Relaxed crystal structures

Ta2Cr2C3 (R-3m), relaxed in r2SCAN:
{"group": "R-3m", "cell": {"a": 3.081, "c": 28.271}, "sites": [["Ta", "6c", 0, 0, 0.3805], ["Cr", "6c", 0, 0, 0.1274], ["C", "3a", 0, 0, 0], ["C", "6c", 0, 0, 0.2385]]}
